Relaxed crystal structures

Si(CN2)2 (Pn-3m), relaxed in HSE06:
{"group": "Pn-3m", "origin": 2, "cell": {"a": 6.638}, "sites": [["Si", "2a", 0.25, 0.25, 0.25], ["C", "4b", 0, 0, 0], ["N", "8e", 0.1041, 0.1041, 0.1041]]}

Si2(CN2)N2 (Aea2), relaxed in HSE06:
{"group": "Aea2", "cell": {"a": 5.485, "b": 13.901, "c": 4.858}, "sites": [["Si", "8b", 0.0978, 0.2027, 0], ["C", "4a", 0, 0, 0.0461], ["N", "8b", 0.0337, 0.0852, 0.051], ["N", "8b", 0.1267, 0.2292, 0.6553]]}

KAlSiO4 (P31c), relaxed in HSE06:
{"group": "P31c", "cell": {"a": 5.178, "c": 8.779}, "sites": [["K", "2a", 0, 0, 0], ["Al", "2b", "1/3", "2/3", 0.1933], ["Si", "2b", "1/3", "2/3", 0.8113], ["O", "2b", "1/3", "2/3", 0.9955], ["O", "6c", 0.0147, 0.3966, 0.7532]]}

Si3N4 (P63/m), relaxed in HSE06:
{"group": "P6_3/m", "cell": {"a": 7.599, "c": 2.903}, "sites": [["Si", "6h", 0.1752, 0.4061, 0.25], ["N", "2c", "1/3", "2/3", 0.25], ["N", "6h", 0.3303, 0.2991, 0.25]]}

Sr2SiS4 (P21/m), relaxed in HSE06:
{"group": "P2_1/m", "cell": {"a": 6.615, "b": 6.661, "c": 8.263, "beta": 108.09}, "sites": [["Sr", "2e", 0.2171, 0.25, 0.0483], ["Sr", "2e", 0.272, 0.25, 0.5692], ["Si", "2e", 0.7766, 0.25, 0.2023], ["S", "2e", 0.5814, 0.25, 0.3636], ["S", "2e", 0.6124, 0.25, 0.9385], ["S", "4f", 0.0122, 0.5024, 0.738]]}

Ca2SiSe4 (Pnma), relaxed in HSE06:
{"group": "Pnma", "cell": {"a": 14.288, "b": 8.59, "c": 6.537}, "sites": [["Ca", "4a", 0, 0, 0], ["Ca", "4c", 0.2275, 0.25, 0.4822], ["Si", "4c", 0.4071, 0.25, 0.9032], ["Se", "4c", 0.0557, 0.25, 0.7263], ["Se", "4c", 0.4066, 0.25, 0.2486], ["Se", "8d", 0.1682, 0.5412, 0.2624]]}

Mg2SiSe4 (Pnma), relaxed in HSE06:
{"group": "Pnma", "cell": {"a": 13.416, "b": 7.839, "c": 6.243}, "sites": [["Mg", "4a", 0, 0, 0], ["Mg", "4c", 0.2318, 0.25, 0.4941], ["Si", "4c", 0.411, 0.25, 0.9049], ["Se", "4c", 0.0672, 0.25, 0.7426], ["Se", "4c", 0.4073, 0.25, 0.2654], ["Se", "8d", 0.1671, 0.5221, 0.2492]]}

Ba2SiTe4 (P21/m), relaxed in HSE06:
{"group": "P2_1/m", "cell": {"a": 7.605, "b": 7.643, "c": 9.66, "beta": 108.45}, "sites": [["Ba", "2e", 0.2231, 0.25, 0.0516], ["Ba", "2e", 0.2704, 0.25, 0.5702], ["Si", "2e", 0.7869, 0.25, 0.2052], ["Te", "2e", 0.5937, 0.25, 0.3732], ["Te", "2e", 0.6233, 0.25, 0.9362], ["Te", "4f", 0.0022, 0.5051, 0.2659]]}

Na2MgSi3O8 (P21), relaxed in HSE06:
{"group": "P2_1", "cell": {"a": 6.409, "b": 8.683, "c": 6.736, "beta": 103.92}, "sites": [["Na", "2a", 0.0878, 0, 0.4808], ["Na", "2a", 0.3324, 0.4478, 0.2144], ["Mg", "2a", 0.4641, 0.6351, 0.6106], ["Si", "2a", 0.095, 0.1424, 0.9854], ["Si", "2a", 0.2507, 0.824, 0.902], ["Si", "2a", 0.3541, 0.3045, 0.7284], ["O", "2a", 0.0799, 0.9672, 0.8907], ["O", "2a", 0.136, 0.2592, 0.808], ["O", "2a", 0.1513, 0.6746, 0.9956], ["O", "2a", 0.2594, 0.1597, 0.1994], ["O", "2a", 0.2868, 0.7974, 0.6798], ["O", "2a", 0.2952, 0.4463, 0.5725], ["O", "2a", 0.4414, 0.1532, 0.6411], ["O", "2a", 0.4758, 0.8687, 0.0619]]}
